Relaxed structures from a DFT study of an ordered monolayer of the alcohol C18H38O (R-OH → RO* + H*, R = octadecyl, H* on a surface anion) on bare anatase TiO2(101)

They can include metastable forms, forms that only their symmetry keeps from distorting, and reference structures, such as a clean host or a free molecule. Many lattices were held, and may come from another functional. Learned potentials proposed many of the starting structures, and made any amorphous part.

A slab (36 C, 76 H, 50 O and 24 Ti atoms), relaxed in rev-vdW-DF2 with the first 18 atoms held:
186
Lattice="-9.4376 5.1237 0 -1.8875 -5.1237 0 0 0 54" pbc="T T F"
O -1.889 -3.598 1
O -7.552 1.525 1
O -3.777 1.525 1
O -7.552 -1.496 1.66
O -3.777 -1.496 1.66
O -9.44 3.627 1.66
Ti -5.664 -2.004 1.878
Ti -1.889 -2.004 1.878
Ti -7.551 3.12 1.878
Ti -1.89 -4.779 2.408
O -9.439 -0.04 2.402
O -5.664 -0.04 2.402
O -1.889 -0.04 2.402
Ti -7.552 0.345 2.408
Ti -3.777 0.345 2.408
O -5.664 -2.953 3.378
O -1.889 -2.953 3.378
O -7.552 2.171 3.378
O -7.552 -0.093 4.485
O -3.778 -0.092 4.489
O -9.437 5.037 4.469
Ti -1.887 -3.457 5.335
Ti -7.551 1.641 5.318
Ti -3.779 1.636 5.309
O -3.78 -3.056 5.4
O -9.434 2.069 5.391
O -5.663 2.063 5.399
O -5.665 -1.558 5.984
O -1.888 -1.56 5.982
O -7.548 3.565 5.982
Ti -9.431 3.949 6.035
Ti -7.549 -1.203 6.091
Ti -3.785 -1.212 6.111
O -1.895 -4.492 6.881
O -7.538 0.627 6.892
O -3.774 0.639 6.899
O -9.436 3.56 8.007
O -7.539 -1.582 8.064
O -3.786 -1.572 8.06
Ti -1.881 -4.882 8.85
Ti -7.545 0.212 8.804
Ti -3.774 0.223 8.79
O -9.427 0.617 8.914
O -5.657 0.627 8.953
O -1.894 0.622 8.961
O -1.886 -3.015 9.506
O -7.546 2.11 9.522
O -5.663 -3.029 9.61
Ti -9.423 2.517 9.557
Ti -5.664 2.453 9.727
Ti -3.777 -2.685 9.756
O -7.522 -0.804 10.436
O -3.783 -0.801 10.428
O -9.435 4.297 10.406
O -9.46 2.091 11.506
O -3.693 -2.968 11.666
O -5.744 2.134 11.671
Ti -7.569 -1.168 12.311
Ti -3.746 -1.117 12.279
O -9.438 -0.82 12.418
Ti -9.421 3.932 12.444
O -5.663 -0.762 12.47
O -1.867 -0.751 12.488
Ti -9.432 1.158 13.028
O -3.767 0.695 13.137
O -7.602 0.637 13.236
O -1.831 -4.493 13.283
Ti -5.656 0.973 13.369
Ti -1.867 1.013 13.46
O -9.406 2.776 13.902
O -3.824 -2.193 14.001
O -5.595 2.895 14.029
H -7.016 -1.842 14.794
H -4.13 -1.844 14.858
O -5.718 0.406 15.149
O -1.954 0.484 15.167
H -1.813 -2.125 15.593
H -7.104 1.764 15.895
H -3.501 -0.334 16.235
C -2.404 -0.187 16.319
C -6.358 1.026 16.254
C -1.675 -1.515 16.5
H -0.59 -1.317 16.569
H -7.882 -0.464 16.648
H -5.589 1.58 16.831
H -5.776 -1.73 16.975
H -10.993 0.883 17.055
C -7.041 0.023 17.181
H -2.232 0.467 17.198
H -3.241 -2.483 17.644
C -2.156 -2.276 17.733
C -6.106 -1.032 17.772
C -1.409 -3.594 17.942
H -7.5 0.608 18.004
H -9.759 1.734 17.993
H -5.183 -0.543 18.141
H -3.781 1.463 18.522
H -2.04 -1.645 18.636
H -5.845 2.912 18.594
H -8.776 3.937 18.581
C -6.743 -1.831 18.913
H -2.938 -4.534 19.155
C -1.85 -4.331 19.207
C -3.989 2.126 19.385
H -9.459 -0.318 19.538
C -8.657 4.604 19.457
H -4.89 -2.616 19.715
H -6.944 -1.149 19.764
H -3.564 -0.537 20.048
H -1.712 -3.665 20.082
H -8.528 1.893 20.108
H -5.608 0.931 20.185
C -4.614 1.297 20.508
H -0.784 -1.435 20.641
C -9.133 3.88 20.717
C -3.746 0.11 20.929
C -8.406 2.563 20.983
H -7.319 2.754 21.068
H -2.75 0.478 21.244
H -4.802 1.947 21.386
H -3.31 -2.565 21.572
H -8.301 -0.146 21.639
H -9.006 4.549 21.592
H -5.353 -1.094 21.742
C -4.354 -0.73 22.053
H -9.984 1.662 22.161
C -8.895 1.846 22.242
C -3.483 -1.921 22.457
C -8.174 0.526 22.511
H -7.086 0.712 22.593
H -2.484 -1.558 22.767
H -4.528 -0.087 22.938
H -1.163 0.523 23.105
H -8.767 2.516 23.115
H -6.173 2.944 23.17
H -5.089 -3.124 23.274
C -4.088 -2.762 23.582
H -9.749 -0.376 23.693
C -8.661 -0.189 23.772
C -3.221 -3.954 23.989
C -7.935 -1.507 24.042
H -6.847 -1.317 24.122
H -2.221 -3.593 24.296
H -4.261 -2.118 24.468
H -0.903 -1.506 24.646
H -8.533 0.483 24.644
H -5.917 0.916 24.711
H -2.94 -0.028 24.811
C -1.94 0.334 25.117
H -7.619 2.711 25.223
C -6.532 2.904 25.304
C -1.072 -0.855 25.527
C -5.801 1.591 25.582
H -4.715 1.787 25.67
H -9.508 4.633 25.83
H -2.11 0.983 25.999
H -8.298 -1.544 26.173
H -10.059 1.604 26.187
H -5.665 -1.111 26.261
H -2.669 -2.06 26.358
C -1.671 -1.689 26.661
H -7.377 0.676 26.747
C -6.293 0.878 26.842
C -5.556 -0.43 27.129
C -10.228 2.254 27.07
H -4.471 -0.229 27.221
H -9.228 2.628 27.365
H -1.845 -1.038 27.541
H -9.746 -0.401 27.717
H -6.187 1.555 27.712
H -5.382 -3.143 27.826
H -2.367 -4.091 27.914
C -1.37 -3.71 28.208
H -7.126 -1.351 28.296
C -6.045 -1.142 28.391
C -9.912 0.24 28.605
C -5.29 -2.442 28.672
H -4.215 -2.251 28.827
H -8.916 0.626 28.892
H -1.54 -3.065 29.092
H -5.942 -0.458 29.255
H -9.592 4.124 29.482
H -5.673 -2.951 29.571
C -8.598 4.523 29.744
H -7.947 3.667 29.986
H -10.602 0.002 30.66

A slab (18 C, 38 H, 33 O and 16 Ti atoms), relaxed in rev-vdW-DF2 with the first 12 atoms held:
105
Lattice="1.8875 5.1237 0 -7.5501 0 0 0 0 54" pbc="T T F"
O -3.777 1.525 1
O -0.002 1.525 1
O -5.664 3.627 1.66
O -1.889 3.627 1.66
Ti -3.776 3.12 1.878
Ti -0.001 3.12 1.878
Ti -3.777 0.345 2.408
Ti -0.002 0.345 2.408
O -3.777 5.083 2.402
O -0.002 5.083 2.402
O -3.776 2.171 3.378
O -0.001 2.171 3.378
O -5.663 5.032 4.479
O -1.885 5.034 4.468
Ti 0.004 1.648 5.335
Ti -3.773 1.662 5.338
O -5.662 2.067 5.394
O -1.884 2.065 5.394
O -3.773 3.564 5.975
O 0.003 3.566 5.98
Ti -1.883 3.949 6.03
Ti -5.663 3.941 6.059
O -3.781 0.619 6.885
O 0.012 0.614 6.893
O -5.657 3.516 8.038
O -1.888 3.531 8.008
Ti -3.773 0.203 8.858
Ti 0.007 0.179 8.855
O -5.66 0.575 8.948
O -1.881 0.589 8.907
O -3.774 2.075 9.524
O 0.007 2.072 9.517
Ti -1.876 2.48 9.55
Ti -5.664 2.465 9.634
O -5.669 4.245 10.437
O -1.864 4.248 10.417
O -1.88 2.008 11.498
O -5.666 2.007 11.604
Ti -5.639 3.85 12.445
Ti -1.892 3.864 12.442
O -3.765 4.272 12.445
O 0.012 4.225 12.483
Ti -1.871 1.071 13.011
Ti -5.653 1.091 13.223
O -3.75 0.556 13.264
O -0.008 0.581 13.265
O -1.907 2.683 13.896
O -5.568 2.768 13.983
H -4.501 4.457 15.109
O -5.816 0.126 15.236
H -3.567 1.481 15.484
H -2.229 4.094 15.615
C -2.814 4.883 16.112
C -3.832 0.963 16.419
H -1.202 2.046 16.447
H -0.176 4.839 16.538
H -4.386 1.689 17.038
H -3.251 4.469 17.039
C -2.558 0.506 17.139
C -1.554 1.627 17.409
H -6.476 2.626 17.546
H -7.409 0.318 17.709
H -2.06 2.454 17.943
H -2.83 0.022 18.098
C -0.356 1.158 18.233
C 0.666 2.261 18.509
H -4.318 3.282 18.711
H -5.24 0.927 18.981
H 0.155 3.127 18.97
H -0.716 0.744 19.197
C -5.74 1.813 19.42
C -4.703 2.906 19.68
H -2.103 3.904 19.822
H -3.04 1.574 20.063
H -5.195 3.774 20.159
H -6.157 1.467 20.387
C -3.529 2.444 20.543
C -2.49 3.537 20.794
H 0.137 4.511 20.946
H -0.83 2.203 21.188
H -2.979 4.409 21.268
H -3.913 2.073 21.514
C -1.319 3.077 21.661
C -0.277 4.168 21.915
H -7.104 0.012 22.108
H -6.198 2.823 22.385
H -0.773 5.053 22.358
H -1.708 2.713 22.633
C 0.865 3.715 22.825
C -5.631 4.794 23.077
H -4.918 0.63 23.262
H -0.449 0.558 23.53
H -4.009 3.432 23.519
H 0.447 3.381 23.795
C -4.487 4.321 23.975
C -5.312 0.266 24.232
H -2.68 1.209 24.352
H -1.806 4.011 24.613
H -5.782 1.145 24.714
H -4.901 3.977 24.943
C -2.259 4.898 25.092
C -3.074 0.841 25.314
H -2.223 0.452 25.895
H -3.482 1.711 25.854
H -2.647 4.552 26.068

A slab (18 C, 38 H, 33 O and 16 Ti atoms), relaxed in rev-vdW-DF2 with the first 12 atoms held:
105
Lattice="1.8875 5.1237 0 -7.5501 0 0 0 0 54" pbc="T T F"
O -3.777 1.525 1
O -0.002 1.525 1
O -5.664 3.627 1.66
O -1.889 3.627 1.66
Ti -3.776 3.12 1.878
Ti -0.001 3.12 1.878
Ti -3.777 0.345 2.408
Ti -0.002 0.345 2.408
O -3.777 5.083 2.402
O -0.002 5.083 2.402
O -3.776 2.171 3.378
O -0.001 2.171 3.378
O -5.661 5.033 4.478
O -1.884 5.035 4.47
Ti 0.004 1.649 5.336
Ti -3.772 1.663 5.338
O -5.661 2.068 5.393
O -1.883 2.067 5.393
O -3.772 3.565 5.975
O 0.004 3.567 5.98
Ti -1.882 3.95 6.032
Ti -5.662 3.941 6.058
O -3.778 0.62 6.886
O 0.011 0.616 6.893
O -5.656 3.519 8.035
O -1.886 3.531 8.011
Ti -3.77 0.204 8.859
Ti 0.008 0.18 8.856
O -5.658 0.575 8.945
O -1.88 0.59 8.91
O -3.771 2.076 9.522
O 0.007 2.074 9.517
Ti -5.663 2.466 9.628
Ti -1.875 2.482 9.555
O -5.673 4.246 10.436
O -1.859 4.249 10.421
O -1.881 2.012 11.514
O -5.66 2.002 11.585
Ti -5.641 3.847 12.448
Ti -1.886 3.861 12.448
O -3.764 4.268 12.441
O 0.011 4.221 12.504
Ti -1.88 1.08 13.032
O -0.012 0.596 13.242
Ti -5.647 1.074 13.193
O -3.75 0.551 13.267
O -1.943 2.696 13.923
O -5.57 2.746 13.955
H -3.586 4.203 15.06
O -5.689 0.027 15.216
H 0.314 2.122 15.476
H 1.73 4.77 15.651
C -6.831 0.121 16.126
C 0.478 1.587 16.424
H -1.032 3.849 16.562
H -1.639 1.445 16.885
H -6.153 2.014 16.867
H -4.691 4.678 17.04
C -0.717 1.86 17.337
C -0.889 3.368 17.55
H -4.178 0.638 17.704
H 0.053 3.781 17.96
H -2.995 3.365 18.055
H -0.59 1.354 18.314
C -2.045 3.754 18.472
C -4.041 0.142 18.686
H -5.368 2.578 18.887
H -3.079 0.52 19.084
H -6.138 0.189 19.236
H -1.919 3.253 19.452
C -5.17 0.554 19.632
C -5.254 2.065 19.863
H 0.938 4.497 20.019
H -4.296 2.425 20.282
H 0.191 2.112 20.371
H -5.035 0.045 20.607
C -6.401 2.482 20.785
C 1.056 3.994 21
H -2.216 1.302 21.166
H -5.539 4.365 21.417
H -1.05 4.038 21.502
H -6.282 1.98 21.765
C -0.094 4.409 21.919
C -2.077 0.796 22.142
H -3.453 3.22 22.34
H -1.114 1.17 22.54
H -4.171 0.822 22.69
H 0.023 3.903 22.898
C -3.21 1.201 23.087
C -3.318 2.711 23.315
H -4.71 5.118 23.509
H -2.363 3.092 23.726
H -5.417 2.712 23.839
H -3.068 0.696 24.064
C -4.465 3.099 24.25
C -4.591 4.605 24.484
H -0.351 1.899 24.661
H -3.647 4.992 24.915
H 0.852 4.591 24.965
H -4.328 2.589 25.224
C 1.791 4.983 25.397
C -0.222 1.367 25.619
H -6.869 1.775 26.102
H -1.085 1.614 26.257
H -5.638 4.474 26.371

A slab (18 C, 38 H, 33 O and 16 Ti atoms), relaxed in rev-vdW-DF2 with the first 12 atoms held:
105
Lattice="1.8875 5.1237 0 -7.5501 0 0 0 0 54" pbc="T T F"
O -3.777 1.525 1
O -0.002 1.525 1
O -5.664 3.627 1.66
O -1.889 3.627 1.66
Ti -3.776 3.12 1.878
Ti -0.001 3.12 1.878
Ti -3.777 0.345 2.408
Ti -0.002 0.345 2.408
O -3.777 5.083 2.402
O -0.002 5.083 2.402
O -3.776 2.171 3.378
O -0.001 2.171 3.378
O -5.662 5.034 4.469
O -1.886 5.032 4.476
Ti -3.773 1.651 5.334
Ti 0.002 1.659 5.338
O -5.66 2.064 5.392
O -1.887 2.066 5.392
O -3.773 3.565 5.975
O 0.003 3.564 5.976
Ti -5.659 3.949 6.031
Ti -1.887 3.941 6.051
O -3.767 0.613 6.891
O -0.004 0.616 6.885
O -5.658 3.526 8.01
O -1.889 3.514 8.029
Ti -3.772 0.175 8.852
Ti 0.004 0.192 8.864
O -5.657 0.579 8.915
O -1.887 0.568 8.939
O -3.772 2.065 9.522
O 0.001 2.071 9.508
Ti -5.655 2.479 9.556
Ti -1.889 2.456 9.613
O -5.643 4.241 10.424
O -1.892 4.233 10.433
O -5.685 2.002 11.509
O -1.876 1.989 11.576
Ti -1.876 3.83 12.429
Ti -5.664 3.829 12.473
O -3.767 4.19 12.493
O 0.01 4.241 12.467
Ti -5.655 1.051 13.016
O -3.792 0.573 13.19
Ti -1.859 1.054 13.173
O 0.026 0.535 13.266
O -5.669 2.65 13.922
O -1.802 2.728 13.965
H -0.645 4.315 15.007
O -2.078 0.053 15.169
H -3.502 1.519 15.633
H -3.03 3.958 15.827
C -2.818 0.83 16.159
H -5.594 0.352 16.462
H -2.047 1.432 16.666
C -3.08 4.601 16.726
H -5.243 2.716 16.815
C -1.683 5.08 17.143
H -1.049 4.209 17.395
H -5.813 4.237 17.493
C -5.16 3.368 17.705
C -3.718 3.839 17.891
H 0.349 1.458 18
H -3.671 0.53 18.081
H -3.083 2.963 18.131
H -0.226 2.962 18.731
H -3.674 4.482 18.793
C 0.465 2.113 18.886
C -5.652 2.634 18.957
H -1.538 0.225 19.195
H -4.973 1.785 19.17
H -5.558 3.309 19.83
H -2.081 1.739 19.932
C -1.411 0.87 20.086
C 0.036 1.357 20.145
H -6.84 0.493 20.306
H -1.594 4.166 20.356
H 0.168 2.013 21.027
H -3.973 0.546 21.146
C -1.863 0.104 21.329
C -1.436 4.779 21.265
H -3.543 2.991 21.513
H 0.675 4.342 21.472
H -1.716 0.737 22.225
H -3.987 4.484 22.348
C -3.359 3.575 22.437
C -1.887 3.984 22.49
H -5.488 1.82 22.644
H -1.258 3.079 22.588
H -1.703 4.581 23.405
H -5.908 3.308 23.501
C -5.301 2.385 23.579
C -3.821 2.762 23.647
H 0.111 0.649 23.711
H -3.208 1.844 23.729
H -0.322 2.126 24.577
H -3.628 3.339 24.573
C 0.273 1.197 24.658
C -5.796 1.562 24.769
H -5.195 0.636 24.853
H -1.303 0.088 25.694
H -5.624 2.124 25.707
C -0.244 0.361 25.828
H -5.331 4.551 25.933
H -0.157 0.912 26.778
